Relaxed structures from a DFT study of atomic I adsorbed on Al/Ni-terminated NiAl(110) precovered with 10.7 O per nm²

They can include metastable forms and reference structures, such as a clean host or a free molecule. Learned potentials proposed many of the starting structures, and made any amorphous part.

A slab (Al32INi32O10), relaxed in rev-vdW-DF2 with the first 32 atoms held:
75
Lattice="9.9787 0 0 -3.3262 9.408 0 0 0 22.5" pbc="T T F"
Ni 0 0 6
Al 2.495 0 6
Ni 4.989 0 6
Al 7.484 0 6
Al -0.832 2.352 6
Ni 1.663 2.352 6
Al 4.158 2.352 6
Ni 6.652 2.352 6
Ni -1.663 4.704 6
Al 0.832 4.704 6
Ni 3.326 4.704 6
Al 5.821 4.704 6
Al -2.495 7.056 6
Ni 0 7.056 6
Al 2.495 7.056 6
Ni 4.989 7.056 6
Al 0.832 1.176 8.037
Ni 3.326 1.176 8.037
Al 5.821 1.176 8.037
Ni 8.316 1.176 8.037
Ni 0 3.528 8.037
Al 2.495 3.528 8.037
Ni 4.989 3.528 8.037
Al 7.484 3.528 8.037
Al -0.832 5.88 8.037
Ni 1.663 5.88 8.037
Al 4.158 5.88 8.037
Ni 6.653 5.88 8.037
Ni -1.663 8.232 8.037
Al 0.832 8.232 8.037
Ni 3.326 8.232 8.037
Al 5.821 8.232 8.037
Al -0.793 2.408 9.927
Al 2.454 0.024 10.034
Al 4.184 2.333 10.024
Al 0.848 4.728 10.018
Al 5.857 4.674 10.033
Al 2.465 7.014 9.971
Al 7.458 7.076 10.024
Ni 6.652 2.291 10.116
Ni 1.722 2.365 10.112
Ni 3.383 4.685 10.116
Ni -1.671 4.765 10.112
Ni -0.037 7.104 10.114
Al 4.126 9.364 10.123
Ni 6.595 9.39 10.115
Ni 4.992 7.021 10.158
Ni 1.628 9.4 10.159
Ni 8.505 1.442 11.803
Ni 0.024 3.563 11.834
Ni 3.292 1.21 11.884
Ni 5.174 3.387 11.872
Ni 1.637 5.845 11.935
Ni 6.694 5.861 11.884
Ni -1.861 8.36 11.872
Ni 3.08 7.885 11.96
Al 2.455 3.542 12.409
Al -0.808 5.849 12.41
Al 4.184 5.804 12.443
Al 0.751 8.232 12.446
Al 6.031 1.039 12.661
Al 5.621 8.385 12.665
O 4.134 9.376 12.927
O 3.942 4.205 13.121
O -0.678 7.472 13.121
O 4.505 0.355 13.201
O 5.483 6.719 13.201
Al 0.607 1.419 13.274
Al 7.786 3.398 13.27
O 2.192 2.075 13.365
O 6.276 2.591 13.441
O 7.874 5.112 13.366
O -2.977 9.135 13.446
O -0.716 2.52 13.648
I 2.208 6.653 14.418

A slab (Al32INi32O10), relaxed in rev-vdW-DF2 with the first 32 atoms held:
75
Lattice="9.9787 0 0 -3.3262 9.408 0 0 0 22.5" pbc="T T F"
Ni 0 0 6
Al 2.495 0 6
Ni 4.989 0 6
Al 7.484 0 6
Al -0.832 2.352 6
Ni 1.663 2.352 6
Al 4.158 2.352 6
Ni 6.652 2.352 6
Ni -1.663 4.704 6
Al 0.832 4.704 6
Ni 3.326 4.704 6
Al 5.821 4.704 6
Al -2.495 7.056 6
Ni 0 7.056 6
Al 2.495 7.056 6
Ni 4.989 7.056 6
Al 0.832 1.176 8.037
Ni 3.326 1.176 8.037
Al 5.821 1.176 8.037
Ni 8.316 1.176 8.037
Ni 0 3.528 8.037
Al 2.495 3.528 8.037
Ni 4.989 3.528 8.037
Al 7.484 3.528 8.037
Al -0.832 5.88 8.037
Ni 1.663 5.88 8.037
Al 4.158 5.88 8.037
Ni 6.653 5.88 8.037
Ni -1.663 8.232 8.037
Al 0.832 8.232 8.037
Ni 3.326 8.232 8.037
Al 5.821 8.232 8.037
Al 7.485 0.002 9.886
Al 0.831 4.703 9.938
Al 2.495 -0.001 9.994
Al 5.82 4.704 9.994
Ni 0.045 0.028 10.124
Al 4.175 2.34 10.054
Al -0.807 2.386 10.068
Ni 6.665 2.403 10.124
Al 2.471 7.022 10.068
Ni 4.977 7.005 10.123
Al 7.467 7.067 10.054
Ni 1.62 9.379 10.123
Ni 1.691 2.323 10.17
Ni 3.36 4.689 10.17
Ni 8.28 4.72 10.17
Ni -0.025 7.082 10.169
Ni 8.165 0.961 11.816
Ni 3.48 8.448 11.813
Ni 3.343 1.092 11.876
Ni 5.074 3.54 11.875
Ni 0.153 3.743 11.915
Ni 1.508 5.659 11.915
Ni 6.569 5.867 11.876
Ni -1.678 8.315 11.875
Al 5.847 1.157 12.512
Al 2.547 3.491 12.524
Al -0.882 5.915 12.523
Al 5.796 8.249 12.514
Al 0.622 1.308 12.73
Al 7.681 3.373 12.73
Al 3.965 6.034 12.723
Al 1.043 8.1 12.723
O 9.114 2.304 13.009
O 2.529 7.103 12.999
O 2.178 1.927 13.234
O 3.899 4.361 13.231
O 7.744 5.046 13.233
O -0.512 7.481 13.23
O 4.534 0.321 13.315
O 6.198 2.674 13.315
O 5.445 6.732 13.316
O -2.869 9.086 13.316
I 0.833 4.706 14.526

A slab (Al32Ni32O10), relaxed in rev-vdW-DF2 with the first 32 atoms held:
74
Lattice="9.9787 0 0 -3.3262 9.408 0 0 0 22.5" pbc="T T F"
Ni 0 0 6
Al 2.495 0 6
Ni 4.989 0 6
Al 7.484 0 6
Al -0.832 2.352 6
Ni 1.663 2.352 6
Al 4.158 2.352 6
Ni 6.652 2.352 6
Ni -1.663 4.704 6
Al 0.832 4.704 6
Ni 3.326 4.704 6
Al 5.821 4.704 6
Al -2.495 7.056 6
Ni 0 7.056 6
Al 2.495 7.056 6
Ni 4.989 7.056 6
Al 0.832 1.176 8.037
Ni 3.326 1.176 8.037
Al 5.821 1.176 8.037
Ni 8.316 1.176 8.037
Ni 0 3.528 8.037
Al 2.495 3.528 8.037
Ni 4.989 3.528 8.037
Al 7.484 3.528 8.037
Al -0.832 5.88 8.037
Ni 1.663 5.88 8.037
Al 4.158 5.88 8.037
Ni 6.653 5.88 8.037
Ni -1.663 8.232 8.037
Al 0.832 8.232 8.037
Ni 3.326 8.232 8.037
Al 5.821 8.232 8.037
Al -0.794 2.406 9.932
Al 2.461 7.009 9.93
Al 4.181 2.335 10.048
Al 0.833 4.707 9.983
Al 5.841 4.686 10.049
Al 7.46 7.074 10.048
Al 2.471 0.013 10.05
Ni 4.973 0.012 10.122
Ni 6.639 2.326 10.131
Ni 1.722 2.351 10.116
Ni 3.38 4.667 10.094
Ni -1.684 4.761 10.116
Ni 5.005 7.046 10.121
Ni -0.053 7.095 10.092
Al 4.156 9.406 10.097
Ni 6.632 9.389 10.13
Ni 8.508 1.447 11.808
Ni 0.048 3.598 11.837
Ni 1.638 5.848 11.849
Ni 3.096 7.907 11.847
Ni 3.314 1.175 11.91
Ni 5.097 3.447 11.915
Ni 6.654 5.871 11.91
Ni -1.779 8.307 11.915
Al 2.44 3.549 12.45
Al -0.797 5.837 12.451
Al 4.079 5.855 12.494
Al 0.834 8.15 12.497
Al 6.019 1.018 12.653
Al 5.605 8.367 12.658
O 4.127 9.365 12.925
O 4.528 0.296 13.235
Al 0.601 1.392 13.232
Al 7.762 3.384 13.229
O 3.857 4.278 13.224
O 5.42 6.721 13.235
O -0.581 7.416 13.223
O 2.185 2.048 13.358
O 6.238 2.595 13.397
O 7.851 5.096 13.359
O -2.96 9.1 13.401
O -0.751 2.469 13.607
